Relaxed surfaces of AuMnS2 (R-3m)

Miller indices refer to the conventional cell with roughly a = 3.6 Å, c = 22.1 Å. A slab's termination, or an adsorbate's site, needn't be the most stable one. Unless it was free, the lattice is the bulk crystal's, which may come from another functional.

A (01-12) slab (4 Au, 4 Mn and 8 S atoms, net moment 16 μB), relaxed in r2SCAN:
16
Lattice="3.5979 0 0 0 7.4614 0 0 0 24.5304" pbc="T T F"
S 0 3.471 7.102
Mn 1.799 2.109 7.861
Au 0 5.648 7.885
S 0 0.481 8.299
S 1.799 2.677 10.25
Mn 0 1.131 10.721
Au 1.799 4.903 10.766
S 1.799 7.097 11.374
S 0 1.754 13.157
Mn 1.799 0.258 13.809
Au 0 3.948 13.765
S 0 6.173 14.28
S 1.799 0.908 16.231
Au 1.799 3.203 16.645
Mn 0 6.741 16.669
S 1.799 5.38 17.429
